Relaxed structures: BaMgBiH

Films of BaMgBiH with (100) faces were cut to different thicknesses. Each has the bulk's composition, and bare surfaces. Indices refer to the conventional cell of the ordered crystal (P4/nmm). The in-plane lattice was held at the bulk's, and all atoms relaxed.

BaMgBiH (P4/nmm), relaxed in r2SCAN+D3(BJ):
{"group": "P4/nmm", "origin": 2, "cell": {"a": 4.706, "c": 9.399}, "sites": [["Ba", "2c", 0.25, 0.25, 0.6343], ["Bi", "2c", 0.25, 0.25, 0.1895], ["H", "2b", 0.25, 0.75, 0.5], ["Mg", "2a", 0.25, 0.75, 0]]}

The (100) surface of BaMgBiH (P4/nmm), 4.7 Å film, relaxed in HSE06:
8
Lattice="4.7176 0 0 0 9.5438 0 0 0 15.3547" pbc="T T F"
H 2.359 4.853 6.551
Ba 0 5.832 6.574
Bi 0 1.913 6.717
Mg 2.359 0.342 6.759
Bi 2.359 7.63 8.638
Mg 0 9.202 8.595
Ba 2.359 3.712 8.78
H 0 4.691 8.804

The (100) surface of BaMgBiH (P4/nmm), 4.7 Å film, relaxed in PBEsol:
8
Lattice="4.7093 0 0 0 9.1329 0 0 0 15.3547" pbc="T T F"
Bi 0 1.877 6.641
H 2.355 4.646 6.593
Ba 0 5.593 6.556
Mg 2.355 0.292 6.735
Mg 0 8.841 8.619
Bi 2.355 7.256 8.714
Ba 2.355 3.54 8.799
H 0 4.487 8.762

The (100) surface of BaMgBiH (P4/nmm), 4.7 Å film, relaxed in r2SCAN:
8
Lattice="4.7261 0 0 0 9.5679 0 0 0 15.3547" pbc="T T F"
H 2.363 4.857 6.551
Ba 0 5.834 6.562
Bi 0 1.918 6.732
Mg 2.363 0.357 6.768
Bi 2.363 7.649 8.622
Mg 0 9.211 8.587
Ba 2.363 3.734 8.793
H 0 4.71 8.804

The (100) surface of BaMgBiH (P4/nmm), 4.7 Å film, relaxed in r2SCAN+D3(BJ):
8
Lattice="4.7061 0 0 0 9.4002 0 0 0 15.3547" pbc="T T F"
H 2.353 4.787 6.563
Ba 0 5.757 6.562
Bi 0 1.881 6.66
Mg 2.353 0.317 6.752
Mg 0 9.083 8.603
Bi 2.353 7.519 8.695
Ba 2.353 3.643 8.793
H 0 4.613 8.791

The (100) surface of BaMgBiH (P4/nmm), 7.1 Å film, relaxed in HSE06:
12
Lattice="4.7176 0 0 0 9.5438 0 0 0 17.7093" pbc="T T F"
Bi 0 1.694 6.306
Mg 2.359 0.234 6.681
H 2.359 4.939 6.69
Ba 0 5.886 6.671
Mg 0 0.129 8.855
Ba 2.359 3.325 8.855
H 0 4.651 8.855
Bi 2.359 7.711 8.855
Mg 2.359 0.234 11.028
H 2.359 4.939 11.019
Ba 0 5.886 11.039
Bi 0 1.694 11.403

The (100) surface of BaMgBiH (P4/nmm), 7.1 Å film, relaxed in PBEsol:
12
Lattice="4.7093 0 0 0 9.1329 0 0 0 17.7093" pbc="T T F"
Bi 0 1.702 6.32
Ba 0 5.604 6.636
Mg 2.355 0.216 6.68
H 2.355 4.702 6.675
Mg 0 0.117 8.855
Ba 2.355 3.238 8.855
H 0 4.457 8.855
Bi 2.355 7.283 8.855
Mg 2.355 0.216 11.029
H 2.355 4.702 11.035
Ba 0 5.604 11.073
Bi 0 1.702 11.389

The (100) surface of BaMgBiH (P4/nmm), 7.1 Å film, relaxed in r2SCAN:
12
Lattice="4.7261 0 0 0 9.5679 0 0 0 17.7093" pbc="T T F"
Bi 0 1.694 6.316
Mg 2.363 0.236 6.678
H 2.363 4.95 6.683
Ba 0 5.903 6.66
Mg 0 0.113 8.855
Ba 2.363 3.342 8.855
H 0 4.671 8.855
Bi 2.363 7.736 8.855
Mg 2.363 0.236 11.032
H 2.363 4.95 11.026
Ba 0 5.903 11.049
Bi 0 1.694 11.393

The (100) surface of BaMgBiH (P4/nmm), 7.1 Å film, relaxed in r2SCAN+D3(BJ):
12
Lattice="4.7061 0 0 0 9.4002 0 0 0 17.7093" pbc="T T F"
Bi 0 1.684 6.316
Ba 0 5.793 6.634
Mg 2.353 0.225 6.679
H 2.353 4.853 6.657
Mg 0 0.108 8.855
Ba 2.353 3.308 8.855
H 0 4.603 8.855
Bi 2.353 7.575 8.855
Mg 2.353 0.225 11.03
H 2.353 4.853 11.053
Ba 0 5.793 11.075
Bi 0 1.684 11.393

The (100) surface of BaMgBiH (P4/nmm), 9.4 Å film, relaxed in HSE06:
16
Lattice="4.7176 0 0 0 9.5438 0 0 0 20.064" pbc="T T F"
Bi 0 1.888 6.427
Mg 2.359 0.377 6.636
Ba 0 5.828 6.69
H 2.359 4.923 6.751
Bi 2.359 7.808 8.693
Mg 0 0.106 8.8
Ba 2.359 3.392 8.912
H 0 4.721 8.928
H 2.359 4.822 11.136
Ba 0 6.152 11.152
Mg 2.359 9.438 11.264
Bi 0 1.736 11.371
H 0 4.621 13.313
Ba 2.359 3.716 13.374
Mg 0 9.167 13.428
Bi 2.359 7.656 13.637

The (100) surface of BaMgBiH (P4/nmm), 9.4 Å film, relaxed in PBEsol:
16
Lattice="4.7093 0 0 0 9.1329 0 0 0 20.064" pbc="T T F"
Bi 0 1.83 6.427
Ba 0 5.596 6.64
Mg 2.355 0.311 6.65
H 2.355 4.708 6.716
Bi 2.355 7.357 8.733
Mg 0 0.084 8.818
Ba 2.355 3.303 8.903
H 0 4.53 8.881
H 2.355 4.603 11.183
Ba 0 5.83 11.161
Mg 2.355 9.049 11.246
Bi 0 1.776 11.331
H 0 4.425 13.348
Ba 2.355 3.536 13.424
Mg 0 8.822 13.414
Bi 2.355 7.303 13.637

The (100) surface of BaMgBiH (P4/nmm), 9.4 Å film, relaxed in r2SCAN:
16
Lattice="4.7261 0 0 0 9.5679 0 0 0 20.064" pbc="T T F"
Bi 0 1.88 6.431
Mg 2.363 0.373 6.635
H 2.363 4.942 6.737
Ba 0 5.856 6.677
Bi 2.363 7.83 8.701
Mg 0 0.096 8.8
Ba 2.363 3.412 8.904
H 0 4.741 8.917
H 2.363 4.827 11.147
Ba 0 6.156 11.16
Mg 2.363 9.472 11.264
Bi 0 1.737 11.363
H 0 4.626 13.327
Ba 2.363 3.712 13.387
Mg 0 9.195 13.429
Bi 2.363 7.688 13.633

The (100) surface of BaMgBiH (P4/nmm), 9.4 Å film, relaxed in r2SCAN+D3(BJ):
16
Lattice="4.7061 0 0 0 9.4002 0 0 0 20.064" pbc="T T F"
Bi 0 1.836 6.422
Mg 2.353 0.335 6.648
Ba 0 5.77 6.646
H 2.353 4.857 6.697
Bi 2.353 7.654 8.73
Mg 0 0.085 8.808
Ba 2.353 3.378 8.894
H 0 4.67 8.893
H 2.353 4.73 11.171
Ba 0 6.022 11.17
Bi 0 1.746 11.334
Mg 2.353 9.315 11.256
Ba 2.353 3.63 13.418
H 0 4.544 13.367
Mg 0 9.065 13.416
Bi 2.353 7.564 13.642
